Relaxed structures: amorphous Si51Al31Y18 oxynitride with 15% N

A learned potential made each cell by melting and quenching, and set its density. DFT then relaxed only the atoms.

A cell of the glass (Al9N7O42Si15Y6), relaxed in r2SCAN:
79
Lattice="10.0953 0 0 0 10.0953 0 0 0 10.0953" pbc="T T T"
O 1.558 9.149 0.038
O 8.46 2.889 0.071
Al 0.287 7.886 0.305
Si 1.663 0.641 0.405
N 1.384 6.395 0.504
Al 8.05 1.26 0.759
Y 6.468 4.033 0.775
Al 4.791 7.672 0.814
Al 4.661 0.957 0.961
O 8.856 8.027 1.121
O 4.442 9.331 1.102
O 6.375 1.665 1.296
Si 7.491 7.201 1.279
N 7.619 5.623 1.756
O 1.564 0.663 2.048
O 3.653 6.965 1.961
O 8.991 0.979 2.149
Si 2.086 6.39 2.12
O 6.358 7.862 2.309
O 4.944 3.675 2.382
O 4.375 1.237 2.733
O 1.405 7.731 2.857
Si 0.229 1.069 3.027
Al 5.946 2.275 2.999
N 1.894 4.999 3.039
Y 3.19 9.203 3.026
O 7.329 3.453 3.162
Si 7.611 5.05 3.377
O 0.668 2.579 3.477
Y 3.199 3.271 3.462
Al 0.476 4.298 3.915
O 9.122 5.24 4.002
Si 6.381 7.586 3.981
O 0.286 10.063 4.159
N 6.403 5.906 4.341
O 4.98 8.382 4.42
Y 9.909 7.984 4.547
O 7.679 8.344 4.552
O 6.265 1.628 4.669
O 3.16 0.546 4.868
O 8.803 2.393 5.53
O 3.892 4.369 5.472
Y 5.189 10.039 5.744
Si 7.2 2.361 5.828
O 1.086 3.744 5.799
Al 5.537 5.065 5.751
O 1.68 8.715 6.011
Si 2.183 0.157 6.116
O 6.58 3.749 6.262
O 10.069 6.735 6.287
O 0.987 1.199 6.441
Si 0.093 2.52 6.373
Al 2.679 4.079 6.733
O 6.942 1.175 6.978
O 5.178 6.129 7.3
N 3.285 0.027 7.456
O 3.314 2.696 7.588
O 7.812 6.749 7.742
Si 9.398 6.694 7.715
O 6.081 9.04 7.72
O 9.708 2.843 7.864
N 2.531 5.396 8.124
Y 2.182 8.114 8.094
Al 6.308 7.349 8.234
Si 6.589 0.372 8.365
Si 3.627 1.379 8.457
O 9.918 5.405 8.583
Si 4.145 5.742 8.612
O 10.085 7.911 8.62
O 5.276 1.191 8.948
O 4.102 7.293 9.217
Si 1.245 5.241 9.375
O 7.696 0.24 9.475
Si 9.92 2.781 9.452
O 4.947 4.774 9.566
O 0.308 1.276 9.85
O 1.046 3.723 9.941
N 3.091 1.392 10.068
O 6.436 7.35 10.058

A cell of the glass (Al9N8O41Si16Y5), relaxed in r2SCAN:
79
Lattice="10.0862 0 0 0 10.0862 0 0 0 10.0862" pbc="T T T"
Si 2.449 0.848 0.046
Al 7.514 0.333 0.116
Si 0.208 4.887 0.162
O 1.82 5.078 0.348
Si 3.004 3.956 0.547
N 2.302 2.425 0.633
O 9.497 6.235 0.676
O 9.796 3.616 0.965
O 2.857 9.845 1.126
O 4.815 7.773 1.158
O 6.586 4.991 1.434
O 7.237 0.338 1.844
Al 0.833 2.626 1.837
O 3.711 4.311 1.988
O 0.289 1.065 2.219
Al 9.468 6.965 2.274
O 0.151 8.499 2.29
Y 3.592 8.507 2.709
Si 6.693 5.634 2.916
O 7.821 6.853 2.952
Si 0.193 9.864 3.146
O 1.598 3.52 3.243
Si 3.243 3.564 3.342
Si 7.451 0.714 3.406
O 4.001 2.132 3.408
O 0.156 5.876 3.363
O 5.253 6.019 3.461
O 7.696 2.274 3.625
N 8.842 10.014 4.128
O 7.355 4.754 4.205
O 1.526 9.713 4.159
Al 1.562 5.353 4.282
N 2.59 6.961 4.312
N 5.946 0.423 4.427
O 3.301 4.493 4.71
Si 4.797 1.676 4.758
Al 4.3 6.362 4.879
O 4.977 8.085 4.88
Al 7.255 3.181 5.001
Y 8.82 6.127 5.082
Al 1.611 8.233 5.163
O 5.539 3.014 5.324
O 9.927 8.002 5.501
Si 5.903 9.196 5.556
O 0.537 5.04 5.749
Si 8.983 9.383 5.719
O 3.66 1.494 5.901
O 7.442 8.813 5.985
O 5.059 5.722 6.489
O 7.862 2.825 6.629
O 2.315 8.753 6.715
Y 1.775 1.094 6.924
N 9.781 0.094 6.987
O 7.71 6.302 7.005
O 5.172 9.57 6.971
Y 4.171 3.637 7.087
O 2.028 3.281 7.397
Al 1.131 4.797 7.375
Si 6.282 5.818 7.59
O 2.254 6.153 7.578
O 5.614 1.889 7.889
Si 2.241 7.707 7.978
Si 7.102 2.73 8.068
Si 4.981 0.43 8.241
N 6.491 4.298 8.39
O 9.976 5.004 8.638
O 0.723 8.068 8.598
Si 9.976 9.597 8.591
O 3.466 0.834 8.724
O 3.533 8.053 8.916
Y 8.586 7.06 8.956
N 5.996 6.736 9.06
O 1.093 0.521 9.168
O 7.662 1.855 9.301
N 8.618 9.195 9.466
O 5.673 9.623 9.474
O 4.182 4.263 9.564
Si 4.982 7.988 9.682
Al 5.781 5.001 9.99

A cell of the glass (Al10N7O42Si15Y5), relaxed in r2SCAN:
79
Lattice="10.0586 0 0 0 10.0586 0 0 0 10.0586" pbc="T T T"
O 1.941 1.197 0.066
O 3.307 5.158 0.145
Si 2.563 6.622 0.071
Si 4.937 4.989 0.256
N 8.953 9.188 0.513
Si 5.7 2.031 0.635
O 8.684 6.512 0.717
Y 8.097 4.242 0.946
Al 8.765 0.888 1.013
O 5.476 3.627 0.999
O 7.257 1.863 1.084
Si 5.854 7.863 1.295
O 4.507 1.303 1.4
N 5.584 6.151 1.358
Al 2.787 1.435 1.517
N 2.188 7.21 1.626
Si 8.696 7.936 1.602
O 9.799 3.749 1.857
O 4.537 8.562 2.004
N 7.173 8.102 2.399
Si 3.025 8.422 2.437
O 2.46 10.05 2.577
O 9.259 1.031 2.703
O 2.374 2.744 2.666
O 9.798 7.649 2.786
Si 5.668 5.564 3.03
Si 1.182 6.962 3.05
Al 0.89 3.777 3.129
O 7.08 4.703 3.09
O 4.398 4.653 3.309
O 1.144 5.458 3.574
Al 3.762 3.142 3.776
N 2.194 8.112 3.97
Si 6.741 8.171 4.05
Si 9.521 1.325 4.233
O 5.155 2.119 4.245
O 5.779 9.505 4.228
N 5.693 6.777 4.302
Si 2.07 9.815 4.264
O 9.944 2.94 4.476
O 0.626 0.308 4.753
Si 4.934 0.64 4.921
Y 7.664 3.699 4.893
O 2.684 3.482 5.13
O 7.958 8.076 5.116
N 3.226 0.549 5.191
O 8.217 1.342 5.227
Si 5.072 6.676 5.923
O 8.625 5.272 6.058
O 4.577 5.129 6.158
O 5.567 0.641 6.433
Si 3.233 4.254 6.425
Al 8.033 6.925 6.461
O 3.976 7.73 6.453
Al 7.245 1.121 6.708
Al 2.961 1.356 6.941
O 6.962 2.89 6.915
O 6.321 7.026 6.94
O 2.009 5.016 7.124
Y 0.131 3.975 7.19
O 3.902 2.943 7.263
O 1.335 1.986 7.613
Y 2.156 8.164 7.638
O 7.63 9.934 7.828
O 3.272 10.004 7.906
Al 5.571 3.206 7.983
O 8.956 7.459 7.957
Y 5.292 8.989 8.075
O 0.52 9.673 8.31
Al 8.888 9.148 8.74
O 5.59 4.745 8.849
O 9.212 4.664 8.926
Si 0.846 1.11 8.966
O 5.601 1.845 9.09
Al 9.517 6.336 9.244
O 1.178 6.661 9.248
O 3.488 7.629 9.261
O 9.499 1.649 9.577
O 6.147 8.455 9.922

A cell of the glass (Al9N7O42Si15Y6), relaxed in r2SCAN:
79
Lattice="10.0953 0 0 0 10.0953 0 0 0 10.0953" pbc="T T T"
Y 5.753 6.876 0.137
O 7.857 5.25 0.432
O 9.572 0.917 0.675
O 3.678 7.894 0.685
Y 2.519 5.202 1.138
O 6.946 8.179 1.215
O 1.777 9.343 1.243
O 0.245 5.537 1.547
Y 7.456 1.873 1.565
O 2.046 3.2 1.693
Si 8.775 5.06 1.8
O 4.78 5.604 1.804
O 5.385 1.445 1.888
Al 0.276 9.984 1.889
Si 2.875 8.445 2.049
O 8.51 3.564 2.265
Al 7.919 7.928 2.573
O 9.654 8.454 2.56
N 2.166 7.092 2.794
Al 0.306 6.781 2.909
Si 1.945 2.343 3.02
N 8.395 6.191 3.037
O 8.191 0.595 3.078
Si 4.578 0.894 3.145
O 1.006 0.968 3.113
N 3.902 9.355 3.153
Si 4.821 5.461 3.398
N 3.381 1.883 3.826
O 3.358 4.894 3.866
O 6.045 4.633 4.025
O 6.969 8.563 3.983
Si 7.368 0.062 4.326
O 1.251 3.188 4.291
O 4.737 6.865 4.312
Al 5.166 8.602 4.298
O 5.78 0.588 4.355
Al 7.666 5.192 4.437
O 0.739 5.772 4.5
Al 2.496 6.517 4.606
O 8.839 4.03 4.988
Si 0.292 4.275 5.02
Y 1.964 0.141 5.053
O 1.978 8.058 5.448
Y 3.35 3.441 5.576
O 8.162 0.129 5.693
O 7.409 6.136 5.926
O 5.054 8.689 6.067
O 2.991 5.817 6.303
O 0.923 4.065 6.537
O 0.372 9.769 6.539
O 2.891 1.491 6.589
Y 5.265 6.393 6.697
O 5.036 4.105 6.854
Al 0.933 8.137 6.901
Si 8.755 9.456 7.072
N 9.273 7.699 7.224
Si 8.218 6.371 7.371
Si 5.608 9.336 7.48
O 7.157 9.082 7.618
O 5.137 0.765 7.721
Si 3.612 1.299 8.038
N 8.826 4.797 8.016
Al 2.576 5.988 8.03
Si 0.317 4.119 8.065
O 2.068 7.693 8.248
O 8.945 0.474 8.297
O 6.869 6.418 8.308
Si 4.733 4.056 8.467
O 4.806 8.34 8.524
O 0.437 2.613 8.679
O 3.765 2.767 8.73
O 2.851 0.244 8.945
O 1.348 5.065 8.878
N 4.064 5.527 8.949
O 6.166 3.863 9.205
Si 7.736 4.243 9.226
Si 9.434 1.587 9.293
Al 3.164 8.687 9.275
O 8.225 2.692 9.628

A cell of the glass (Al9N8O41Si16Y5), relaxed in r2SCAN:
79
Lattice="10.0862 0 0 0 10.0862 0 0 0 10.0862" pbc="T T T"
O 6.044 3.633 0.062
O 8.209 5.199 0.098
Si 6.206 1.985 0.224
O 0.399 6.533 0.21
O 4.645 1.612 0.259
O 8.118 7.76 0.596
Y 3.661 3.772 0.675
Y 8.602 0.317 0.76
Si 8.997 6.397 0.818
O 2.324 8.23 0.771
O 4.785 8.485 1.022
Al 6.437 7.795 1.402
O 7.176 1.739 1.512
Si 2.081 0.959 1.567
O 2.231 2.534 1.913
O 0.516 0.517 2.003
Si 3.429 8.507 1.953
O 6.063 6.322 2.143
O 7.094 9.15 2.333
O 9.159 6 2.367
N 3.06 10.075 2.534
O 3.904 4.469 2.814
O 3.207 7.436 3.148
Al 5.236 5.487 3.38
Si 0.31 0.044 3.61
O 8.798 0.476 3.685
O 9.565 3.592 3.654
Si 9.58 5.21 3.718
O 0.574 8.557 3.67
Si 7.417 9.626 3.808
O 1.112 5.581 3.908
Y 2.311 3.482 3.965
Al 1.674 7.246 4.001
Al 3.082 0.43 4.343
Y 7.641 2.647 4.291
O 6.452 4.493 4.309
O 6.359 0.595 4.352
N 1.243 0.978 4.694
O 7.848 8.425 4.78
O 3.897 1.904 4.86
O 8.669 5.774 4.909
O 5.236 6.592 4.87
Al 6.962 5.936 5.303
O 4.085 9.411 5.25
Al 5.245 1.049 5.714
O 2.257 7.391 5.697
Al 4.091 7.705 5.712
Si 0.736 1.799 6.149
O 1.528 3.245 6.116
O 6.577 2.177 6.231
O 9.219 2.073 6.347
Si 8.31 8.212 6.343
O 9.899 8.006 6.507
N 7.273 6.988 6.849
Si 1.191 7.272 7.041
O 7.859 9.624 7.091
O 0.985 5.697 7.302
O 5.164 0.244 7.379
O 3.678 4.697 7.382
O 1.335 1.046 7.492
Al 7.81 2.348 7.483
Al 1.969 4.283 7.525
N 4.447 7.412 7.533
O 7.65 3.961 8.031
Si 6.106 7.245 8.004
Si 6.615 10.039 8.068
Si 4.119 5.888 8.394
N 1.834 8.034 8.393
N 5.809 5.867 8.939
O 6.304 8.654 8.917
N 7.138 1.243 9.006
Si 1.186 1.695 8.995
O 1.853 3.184 8.952
Y 3.696 9.249 8.986
Si 6.985 4.692 9.283
O 9.806 1.562 9.565
N 3.049 5.82 9.722
Si 1.846 7.036 9.778
O 2.155 0.765 10.002

A cell of the glass (Al10N7O42Si15Y5), relaxed in r2SCAN:
79
Lattice="10.0586 0 0 0 10.0586 0 0 0 10.0586" pbc="T T T"
O 0.126 1.999 0.003
N 6.476 5.967 0.006
O 3.607 9.808 0.014
Si 1.652 2.535 0.126
Al 9.152 0.565 0.219
N 5.321 1.533 0.336
N 6.166 8.871 0.411
Si 6.729 2.284 0.778
Y 8.312 4.884 0.85
Si 6.521 7.302 1.029
Si 4.96 10.02 0.968
Y 3.782 5.583 1.053
O 9.777 9.206 1.118
O 7.884 1.239 1.428
O 2.267 2.384 1.607
O 8.066 7.287 1.741
O 2.28 7.122 1.856
O 6.53 3.427 2.003
O 5.514 6.785 2.28
Si 9.092 8.429 2.375
O 9.663 4.821 2.539
O 4.652 9.988 2.534
O 0.106 1.216 3.071
Al 8.496 1.117 3.181
Al 1.568 2.006 3.164
N 3.912 5.013 3.285
O 0.205 7.808 3.266
Si 1.745 7.312 3.403
O 8.26 9.384 3.442
Si 6.478 3.235 3.695
Si 5.245 5.966 3.73
Al 4.245 0.84 3.954
O 7.837 2.46 4.022
Si 0.214 4.85 3.996
O 5.245 2.282 4.153
O 1.37 3.557 4.16
O 2.712 8.334 4.226
N 6.47 4.876 4.341
N 1.542 5.901 4.343
O 2.641 1.379 4.379
Si 2.741 4.664 4.429
O 4.976 7.145 4.811
O 7.756 7.128 4.994
O 9.134 4.788 5.162
Si 3.925 8.287 5.335
Al 8.038 8.829 5.294
Si 7.703 5.593 5.393
O 4.516 9.828 5.38
O 7.081 0.115 5.734
O 3.347 4.048 5.814
O 9.39 8.872 6.378
Al 5.785 0.944 6.49
Y 1.913 2.083 6.586
O 6.425 2.72 6.752
Al 4.864 3.626 6.76
O 3.483 7.81 6.788
O 9.865 1.353 7.006
O 7.429 5.269 6.989
O 4.166 1.947 7.173
O 0.77 3.732 7.399
Y 8.508 3.109 7.641
Si 9.559 9.884 7.603
O 4.807 5.239 7.693
Al 3.428 6.469 7.869
O 6.675 7.822 7.942
O 5.538 0.117 8.101
O 1.702 6.137 8.084
Al 6.414 6.118 8.226
O 0.781 9.494 8.547
Si 0.915 4.838 8.568
Si 6.72 9.203 8.781
N 8.232 10.054 8.759
Al 4.194 1.156 8.909
O 2.538 1.897 8.975
O 9.461 5.026 9.095
O 3.597 6.992 9.538
O 7.514 3.119 9.69
O 1.802 4.195 9.867
Y 1.938 8.402 9.957
